Relaxed point defects in NiPtSi2 (P21/m)

Each is one defect in a periodic cell, named by the atoms that it adds and removes. Nearby atoms may have rearranged, and its site needn't be the most stable one. Unless it was free, the lattice is the bulk crystal's, which may come from another functional.

P in place of one Ni atom (Ni15PPt16Si32), relaxed in r2SCAN:
64
Lattice="-5.2565 6.9771 -5.8661 -5.2565 -6.9771 -5.8661 -5.3396 -6.9771 5.8501" pbc="T T T"
Si -8.979 -0.955 -9.215
Si -12.089 -2.618 -8.31
Ni -10.573 -4.397 -7.662
Ni -10.559 -0.978 -7.549
Pt -13.217 -4.354 -7.036
Pt -7.909 -4.369 -7.044
Pt -7.915 -0.857 -7.01
Pt -7.915 2.601 -7.01
Si -9.738 0.872 -6.359
Si -9.731 -6.105 -6.308
Si -9.718 -2.694 -6.281
Si -6.089 -4.203 -5.499
Si -11.439 -4.38 -5.37
Si -6.106 -0.856 -5.395
Si -6.106 2.6 -5.395
Pt -13.33 -6.105 -4.66
Pt -7.934 -6.105 -4.668
Pt -7.895 -2.654 -4.68
Pt -7.92 0.872 -4.698
P -5.324 -6.105 -4.505
Ni -5.236 -2.584 -4.069
Ni -5.242 0.872 -4.066
Ni -5.236 4.328 -4.069
Ni -10.586 -6.105 -4.041
Ni -10.536 -2.672 -4.007
Si -8.966 -7.812 -3.384
Si -8.966 -4.398 -3.384
Si -8.987 -0.897 -3.445
Si -3.711 -0.854 -3.405
Si -3.711 2.598 -3.405
Si -3.722 -4.277 -3.349
Si -12.19 -9.562 -2.467
Si -12.209 -6.105 -2.474
Si -12.19 -2.648 -2.467
Si -6.854 0.872 -2.462
Si -6.598 -6.105 -2.431
Si -6.833 -2.615 -2.444
Ni -10.617 -11.249 -1.887
Ni -10.617 -0.961 -1.887
Ni -10.614 -7.817 -1.835
Ni -10.614 -4.393 -1.835
Ni -5.316 -0.836 -1.796
Ni -5.302 -4.255 -1.682
Pt -7.923 -7.827 -1.174
Pt -7.923 -4.383 -1.174
Pt -7.96 -0.879 -1.17
Pt -2.652 -0.863 -1.178
Si -9.69 0.872 -0.848
Si -9.709 -9.54 -0.519
Si -9.72 -6.105 -0.496
Si -9.709 -2.67 -0.519
Si -4.461 -2.539 -0.415
Si -0.832 -1.03 0.368
Si -6.141 -7.886 0.529
Si -6.141 -4.324 0.529
Si -6.182 -0.853 0.496
Pt -7.948 -9.572 1.163
Pt -7.933 -6.105 1.166
Pt -7.948 -2.638 1.163
Pt -2.639 -2.579 1.186
Ni -5.283 -6.105 1.796
Ni -5.279 -2.561 1.859
Si -3.73 -4.335 2.421
Si -6.883 -6.105 3.399

P in place of one Pt atom (Ni16PPt15Si32), relaxed in r2SCAN:
64
Lattice="-5.2565 6.9771 -5.8661 -5.2565 -6.9771 -5.8661 -5.3396 -6.9771 5.8501" pbc="T T T"
Si -9.015 -0.978 -9.21
Si -12.067 -2.576 -8.369
Ni -10.582 -4.393 -7.706
Ni -10.581 -0.876 -7.602
Pt -13.203 -4.28 -7.115
Pt -7.893 -4.367 -7.045
Pt -7.905 -0.894 -7.037
Pt -7.905 2.638 -7.037
Si -14.832 -6.105 -6.353
Si -9.728 -6.105 -6.342
Si -9.711 -2.651 -6.344
Si -9.704 0.872 -6.33
Si -6.089 -4.371 -5.4
Si -11.411 -4.328 -5.435
Si -6.101 -0.86 -5.408
Si -6.101 2.604 -5.408
Pt -7.91 -6.105 -4.705
Pt -7.894 -2.639 -4.721
Pt -7.896 0.872 -4.716
P -13.588 -6.105 -4.368
Ni -10.569 -6.105 -4.125
Ni -5.278 -6.105 -4.093
Ni -10.53 -2.614 -4.075
Ni -5.231 -2.591 -4.112
Ni -5.248 0.872 -4.061
Ni -5.231 4.335 -4.112
Si -8.993 -0.885 -3.457
Si -8.992 -7.842 -3.429
Si -8.992 -4.368 -3.429
Si -3.685 -0.87 -3.417
Si -3.685 2.614 -3.417
Si -3.758 -4.255 -3.344
Si -12.128 -9.615 -2.469
Si -6.811 -2.656 -2.503
Si -12.128 -2.595 -2.469
Si -6.894 0.872 -2.456
Si -12.08 -6.105 -2.4
Si -6.853 -6.105 -2.448
Ni -10.578 -11.381 -1.806
Ni -10.61 -7.864 -1.837
Ni -10.61 -4.346 -1.837
Ni -10.578 -0.829 -1.806
Ni -5.326 -0.84 -1.84
Ni -5.325 -4.356 -1.736
Pt -7.943 -7.86 -1.183
Pt -7.943 -4.35 -1.183
Pt -7.947 -0.952 -1.249
Pt -2.636 -0.865 -1.178
Si -9.732 -9.603 -0.515
Si -9.735 -6.105 -0.51
Si -9.732 -2.607 -0.515
Si -4.454 -2.582 -0.478
Si -6.155 -0.905 0.431
Si -6.155 -7.848 0.502
Si -6.155 -4.362 0.502
Si -0.833 -0.862 0.466
Pt -7.944 -6.105 1.147
Pt -2.638 -2.594 1.145
Pt -7.929 -9.611 1.155
Pt -7.929 -2.599 1.155
Ni -5.273 -6.105 1.822
Ni -5.274 -2.619 1.791
Si -3.736 -4.348 2.409
Si -6.905 -6.105 3.389

P in place of one Si atom (Ni16PPt16Si31), relaxed in r2SCAN:
64
Lattice="-5.2565 6.9771 -5.8661 -5.2565 -6.9771 -5.8661 -5.3396 -6.9771 5.8501" pbc="T T T"
Si -8.969 -0.865 -9.281
Si -12.085 -2.602 -8.325
Ni -10.568 -4.358 -7.678
Ni -10.56 -0.823 -7.652
Pt -13.198 -4.354 -7.051
Pt -7.904 -4.36 -7.043
Pt -7.902 -0.889 -7.048
Pt -7.902 2.633 -7.048
Si -14.995 -6.105 -6.363
Si -9.708 -6.105 -6.358
Si -9.703 -2.612 -6.353
P -9.751 0.872 -6.283
Si -11.403 -4.357 -5.397
Si -6.108 -4.357 -5.392
Si -6.106 -0.871 -5.4
Si -6.106 2.615 -5.4
Pt -13.2 -6.105 -4.715
Pt -7.914 -6.105 -4.714
Pt -7.901 -2.622 -4.699
Pt -7.925 0.872 -4.702
Ni -10.542 -6.105 -4.073
Ni -5.249 -6.105 -4.068
Ni -10.542 -2.608 -4.07
Ni -5.241 -2.605 -4.08
Ni -5.252 0.872 -4.071
Ni -5.241 4.349 -4.08
Si -8.997 -7.85 -3.423
Si -8.997 -4.36 -3.423
Si -3.713 -4.368 -3.415
Si -8.985 -0.885 -3.407
Si -3.7 -0.871 -3.413
Si -3.7 2.616 -3.413
Si -12.154 -9.59 -2.469
Si -12.161 -6.105 -2.475
Si -6.885 -6.105 -2.49
Si -12.154 -2.62 -2.469
Si -6.828 -2.631 -2.459
Si -6.858 0.872 -2.469
Ni -10.606 -11.329 -1.815
Ni -10.603 -7.835 -1.827
Ni -10.603 -4.375 -1.827
Ni -5.304 -4.41 -1.786
Ni -10.606 -0.881 -1.815
Ni -5.312 -0.874 -1.812
Pt -7.938 -7.847 -1.183
Pt -7.938 -4.363 -1.183
Pt -7.941 -0.879 -1.185
Pt -2.648 -0.873 -1.177
Si -9.74 -9.583 -0.501
Si -9.742 -6.105 -0.489
Si -9.74 -2.627 -0.501
Si -4.447 -2.621 -0.487
Si -6.161 -7.855 0.486
Si -6.161 -4.355 0.486
Si -6.147 -0.876 0.47
Si -0.852 -0.875 0.474
Pt -7.952 -9.602 1.16
Pt -7.94 -6.105 1.156
Pt -7.952 -2.608 1.16
Pt -2.644 -2.611 1.168
Ni -5.285 -6.105 1.812
Ni -5.285 -2.625 1.796
Si -3.729 -4.348 2.459
Si -6.898 -6.105 3.4
